Relaxed structures: Pm-3m ErMg(111) on Fm-3m PtIn2(111)

3 cells of ErMg(111) on 4 of PtIn2(111), with [11-2] along [10-1]; the film is strained by −1.6% and −1.6% in the plane and +0.6% along its normal. The learned potential PET-MAD placed the film on the substrate, for up to three pairs of terminations. DFT then relaxed up to 6 Å on each side of the interface, with the rest of the substrate held and the rest of the film rigid, and the same atoms of each slab alone.

The interface (18 Er, 32 In, 18 Mg and 16 Pt atoms), relaxed in r2SCAN+rVV10:
84
Lattice="9.0322 0 0 -4.5161 7.8221 0 0 0 40.32" pbc="T T F"
In 0.005 2.608 7.018
In 4.521 2.608 7.018
In -2.253 6.519 7.018
In 2.264 6.519 7.018
Pt 0.005 0 7.853
Pt 4.522 0 7.853
Pt -2.253 3.911 7.853
Pt 2.264 3.911 7.853
In 2.263 1.305 8.779
In 6.779 1.305 8.779
In 0.005 5.216 8.779
In 4.521 5.216 8.779
In 0.003 0.002 10.619
In 4.519 0.002 10.619
In -2.255 3.913 10.619
In 2.261 3.913 10.619
Pt 2.258 1.304 11.536
Pt 6.774 1.304 11.536
Pt 0 5.215 11.536
Pt 4.516 5.215 11.536
In 0 2.607 12.457
In 4.516 2.607 12.457
In -2.258 6.519 12.457
In 2.258 6.519 12.457
In 2.258 1.304 14.301
In 6.774 1.304 14.301
In 0 5.215 14.301
In 4.516 5.215 14.301
Pt -0.009 2.591 15.221
Pt 4.537 2.599 15.187
Pt -2.287 6.532 15.258
Pt 2.239 6.531 15.259
In 2.254 3.905 16.044
In 4.476 0.027 16.091
In -2.259 3.917 16.107
In 8.99 0.005 16.258
In 4.531 2.477 17.907
In -2.092 6.677 18
In 1.987 6.708 17.994
In 0.143 2.574 18.055
Pt 2.355 4.023 18.719
Pt -2.081 4.033 18.818
Pt 8.694 0.103 19.026
In 4.599 5.165 19.532
Pt 4.385 0.035 19.569
In 6.528 1.673 20.088
In 0.279 5.001 20.062
Er 3.1 2.322 20.71
In -2.889 7.47 20.757
Er 2.611 6.748 21.192
Er -2.183 4.426 21.578
Mg -0.202 1.709 22.068
Mg -0.437 7.169 22.252
Mg 4.068 4.436 22.801
Er 5.847 1.734 23.406
Er 0.916 4.472 23.442
Er -3.344 7.081 23.681
Mg 2.737 1.925 24.34
Mg 2.667 6.934 24.527
Mg -1.982 4.428 24.716
Er -0.353 1.818 25.58
Er -0.354 7.066 25.605
Er 4.156 4.431 25.802
Mg 5.666 1.831 26.738
Mg 1.15 4.438 26.738
Mg -3.366 7.045 26.738
Er 2.655 1.831 27.827
Er -1.861 4.438 27.827
Er 2.655 7.045 27.827
Mg -0.351 1.829 28.883
Mg 4.165 4.436 28.883
Mg -0.351 7.044 28.883
Er 5.668 1.825 30.06
Er 1.152 4.433 30.06
Er -3.365 7.04 30.06
Mg 2.659 1.822 31.269
Mg -1.857 4.43 31.269
Mg 2.659 7.037 31.269
Er -0.353 1.822 32.097
Er 4.163 4.429 32.097
Er -0.353 7.037 32.097
Mg 5.67 1.822 33.154
Mg 1.154 4.429 33.154
Mg -3.362 7.037 33.154

The strained slab of Pm-3m ErMg(111) alone (18 Er and 18 Mg atoms), relaxed in r2SCAN+rVV10:
36
Lattice="9.0322 0 0 -4.5161 7.8221 0 0 0 25.6" pbc="T T F"
Er 2.643 1.803 7.03
Er -1.878 4.417 7.031
Er 2.648 7.018 7.03
Mg -0.361 1.819 8.045
Mg -0.358 7.033 8.045
Mg 4.154 4.423 8.05
Er 5.654 1.802 9.063
Er 1.136 4.411 9.063
Er -3.378 7.019 9.065
Mg 2.646 1.811 10.196
Mg -1.87 4.417 10.197
Mg 2.646 7.024 10.197
Er -0.364 1.811 11.279
Er 4.152 4.418 11.281
Er -0.364 7.026 11.278
Mg 5.652 1.802 12.331
Mg 1.136 4.409 12.331
Mg -3.38 7.016 12.331
Er 2.642 1.802 13.419
Er -1.875 4.409 13.419
Er 2.642 7.016 13.419
Mg -0.365 1.8 14.475
Mg 4.151 4.407 14.475
Mg -0.365 7.015 14.475
Er 5.654 1.796 15.652
Er 1.138 4.404 15.652
Er -3.378 7.011 15.652
Mg 2.645 1.793 16.861
Mg -1.871 4.401 16.861
Mg 2.645 7.008 16.861
Er -0.367 1.793 17.689
Er 4.149 4.4 17.689
Er -0.367 7.008 17.689
Mg 5.657 1.793 18.746
Mg 1.14 4.401 18.746
Mg -3.376 7.008 18.746

The interface (18 Er, 32 In, 18 Mg and 16 Pt atoms), relaxed in r2SCAN+rVV10:
84
Lattice="9.0322 0 0 -4.5161 7.8221 0 0 0 40.32" pbc="T T F"
In 0.005 2.608 7.069
In 4.521 2.608 7.069
In -2.253 6.519 7.069
In 2.264 6.519 7.069
Pt 0.005 0 7.904
Pt 4.522 0 7.904
Pt -2.253 3.911 7.904
Pt 2.264 3.911 7.904
In 2.263 1.305 8.83
In 6.779 1.305 8.83
In 0.005 5.216 8.83
In 4.521 5.216 8.83
In 0.003 0.002 10.671
In 4.519 0.002 10.671
In -2.255 3.913 10.671
In 2.261 3.913 10.671
Pt 2.258 1.304 11.587
Pt 6.774 1.304 11.587
Pt 0 5.215 11.587
Pt 4.516 5.215 11.587
In 0 2.607 12.509
In 4.516 2.607 12.509
In -2.258 6.519 12.509
In 2.258 6.519 12.509
In 2.258 1.304 14.352
In 6.774 1.304 14.352
In 0 5.215 14.352
In 4.516 5.215 14.352
Pt -0.016 2.633 15.255
Pt 4.488 2.608 15.256
Pt -2.264 6.523 15.298
Pt 2.254 6.521 15.253
In 4.508 0.005 16.242
In 9.007 0.03 16.201
In 6.74 3.907 16.219
In 2.234 3.929 16.257
In 0.024 2.625 17.997
In 4.459 2.607 17.999
In -2.249 6.502 18.038
In 2.288 6.494 17.998
Pt 0.138 0.097 18.962
Pt 6.586 3.963 18.977
Pt 0.03 7.626 19.02
Pt 2.256 3.924 19.141
In 6.751 1.313 19.669
In 2.579 1.372 19.934
In -0.145 4.826 19.983
In 4.245 5.514 20.02
Mg 0.211 1.298 21.324
Mg 5.499 3.449 21.342
Mg 1.189 6.836 21.27
Er -2.217 6.517 21.49
Er 2.246 3.846 22.114
Er 6.747 1.255 22.942
Mg 3.66 1.174 23.205
Mg -0.797 4.012 23.204
Mg 3.922 6.435 23.19
Er 0.683 1.363 24.485
Er 5.217 3.754 24.497
Er 0.878 6.475 24.47
Mg -2.251 6.468 25.26
Mg 2.258 3.863 25.498
Mg 6.779 1.258 25.844
Er 3.769 1.258 26.591
Er -0.748 3.865 26.591
Er 3.769 6.472 26.591
Mg 0.758 1.258 27.68
Mg 5.274 3.865 27.68
Mg 0.758 6.472 27.68
Er 6.78 1.255 28.769
Er 2.264 3.863 28.769
Er -2.252 6.47 28.769
Mg 3.772 1.255 29.92
Mg -0.744 3.862 29.92
Mg 3.773 6.47 29.92
Er 0.761 1.251 31.064
Er 5.277 3.858 31.064
Er 0.761 6.466 31.064
Mg 6.786 1.252 32.055
Mg 2.27 3.86 32.055
Mg -2.246 6.467 32.055
Er 3.773 1.25 33.156
Er -0.743 3.858 33.156
Er 3.773 6.465 33.156

The strained slab of Pm-3m ErMg(111) alone (18 Er and 18 Mg atoms), relaxed in r2SCAN+rVV10:
36
Lattice="9.0322 0 0 -4.5161 7.8221 0 0 0 25.6" pbc="T T F"
Mg 0.762 1.236 6.908
Mg 5.278 3.844 6.908
Mg 0.762 6.451 6.908
Er 6.781 1.233 8.068
Er 2.265 3.841 8.068
Er -2.251 6.448 8.068
Mg 3.775 1.24 8.784
Mg -0.742 3.847 8.785
Mg 3.775 6.455 8.784
Er 0.766 1.242 10.003
Er 5.282 3.85 10.003
Er 0.766 6.457 10.003
Mg 6.787 1.242 11.189
Mg 2.271 3.849 11.189
Mg -2.245 6.456 11.189
Er 3.777 1.244 12.177
Er -0.739 3.851 12.177
Er 3.777 6.458 12.177
Mg 0.766 1.244 13.266
Mg 5.283 3.851 13.266
Mg 0.766 6.458 13.266
Er 6.788 1.241 14.355
Er 2.272 3.849 14.355
Er -2.244 6.456 14.355
Mg 3.781 1.241 15.506
Mg -0.735 3.848 15.506
Mg 3.781 6.456 15.506
Er 0.769 1.237 16.65
Er 5.286 3.844 16.65
Er 0.769 6.452 16.65
Mg 6.794 1.238 17.641
Mg 2.278 3.846 17.641
Mg -2.238 6.453 17.641
Er 3.782 1.236 18.743
Er -0.734 3.844 18.743
Er 3.782 6.451 18.743
